Relaxed point defects in La6WO12 (R-3)

Each is one defect in a periodic cell, named by the atoms that it adds and removes. Nearby atoms may have rearranged, and its site needn't be the most stable one. Unless it was free, the lattice is the bulk crystal's, which may come from another functional.

One interstitial Mg atom (La18MgO36W3), loosely relaxed in r2SCAN:
58
Lattice="0 0 -9.9355 5.1528 -8.925 0 -5.1528 -8.925 0" pbc="T T T"
W 5.14 -8.917 -9.926
La 2.379 -11.426 -9.763
La -1.599 -10.02 -9.792
La -0.786 -14.176 -9.726
O 1.401 -13.552 -9.287
O -2.139 -12.228 -9.219
O 0.736 -9.823 -9.243
O -3.512 -8.604 -8.911
O -0.474 -1.587 -8.861
O 4.162 -7.733 -8.829
O 1.442 -7.31 -7.675
O -1.936 -6.306 -7.697
O 0.453 -4.582 -7.748
O -0.666 -13.948 -7.39
O 2.115 -11.476 -7.376
O -1.444 -10.139 -7.308
W -0.082 -6.281 -7.268
La -2.143 -12.322 -6.779
La 0.794 -9.609 -6.797
La 1.632 -13.659 -6.741
La -2.801 -8.423 -6.543
La 3.615 -6.994 -6.368
La -0.948 -2.037 -6.439
O 0.837 -15.761 -5.869
O -0.548 -7.603 -5.918
O 2.893 -9.17 -5.834
O 1.205 -2.457 -5.72
O 2.149 -5.406 -5.489
O -1.376 -4.207 -5.516
Mg 0.543 -4.386 -5.214
O 1.059 -13.057 -4.293
O -1.556 -12.15 -4.301
O 0.479 -10.263 -4.341
O -2.979 -8.66 -4.148
O 3.859 -7.259 -3.932
O -0.768 -1.831 -3.858
La 0.874 -15.609 -3.509
La -3.603 -10.782 -3.412
La 2.72 -9.294 -3.426
W -0.022 -11.817 -3.262
La -0.811 -8.18 -3.204
O 0.688 -4.139 -3.188
La -1.747 -3.946 -3.158
La 2.566 -5.516 -3.084
O -2.149 -6.239 -2.68
O 1.344 -7.56 -2.616
O 1.593 -11.406 -2.208
O -1.147 -10.597 -2.236
O -0.464 -13.351 -2.147
O 0.531 -16.343 -1.09
O -4.057 -10.235 -1.028
O 3.533 -9.241 -0.996
O -0.847 -7.994 -0.837
O 2.136 -5.563 -0.675
O -1.318 -4.188 -0.739
La 1.456 -7.767 -0.204
La -2.365 -6.328 -0.233
La 0.824 -3.671 -0.12

One interstitial Mg atom (La18MgO36W3, charge +1, atomic moments summing to 0.9 μB), loosely relaxed in r2SCAN:
58
Lattice="0 0 -9.9355 5.1528 -8.925 0 -5.1528 -8.925 0" pbc="T T T"
La -0.845 -14.183 -9.72
La 2.39 -11.493 -9.717
La -1.56 -10.035 -9.722
O 1.348 -13.634 -9.17
O -2.168 -12.209 -9.175
O 0.817 -9.871 -9.172
O 4.061 -7.705 -8.851
O -3.548 -8.594 -8.849
O -0.515 -1.558 -8.841
O 1.131 -7.122 -7.617
O -1.59 -6.354 -7.611
O 0.443 -4.384 -7.617
Mg 5.151 -8.921 -7.471
O -0.845 -13.851 -7.26
O 2.103 -11.667 -7.264
O -1.267 -10.199 -7.27
La 1.461 -13.86 -6.78
La -2.421 -12.187 -6.787
La 0.96 -9.67 -6.786
W -0.003 -5.952 -6.565
La -2.487 -8.414 -6.397
La 3.361 -6.875 -6.402
La -0.887 -2.567 -6.402
O 0.64 -16.143 -6.251
O -3.983 -10.36 -6.229
O 3.329 -9.226 -6.239
O -0.362 -7.527 -5.482
O 1.54 -5.475 -5.483
O -1.19 -4.851 -5.488
O 1.028 -13.201 -4.362
O -1.639 -12.152 -4.366
O 0.602 -10.375 -4.374
O -2.96 -8.595 -4.029
O 3.761 -7.19 -4.032
O -0.808 -2.07 -4.03
La 0.819 -15.62 -3.481
La -3.622 -10.763 -3.486
La 2.799 -9.335 -3.486
W -0.003 -11.904 -3.294
La -0.8 -8.237 -3.061
La 2.378 -5.493 -3.062
La -1.596 -4.118 -3.066
O 1.398 -7.667 -2.57
O -2.184 -6.306 -2.569
O 0.776 -3.885 -2.569
O -0.546 -13.435 -2.239
O 1.598 -11.601 -2.242
O -1.06 -10.662 -2.247
O 0.492 -16.204 -1.109
O -3.97 -10.182 -1.099
O 3.478 -9.328 -1.106
O -0.761 -7.979 -0.66
O 2.134 -5.604 -0.66
O -1.377 -4.275 -0.662
W -0.001 -0.006 -0.192
La 1.605 -7.822 -0.148
La -2.419 -6.408 -0.148
La 0.82 -3.64 -0.147
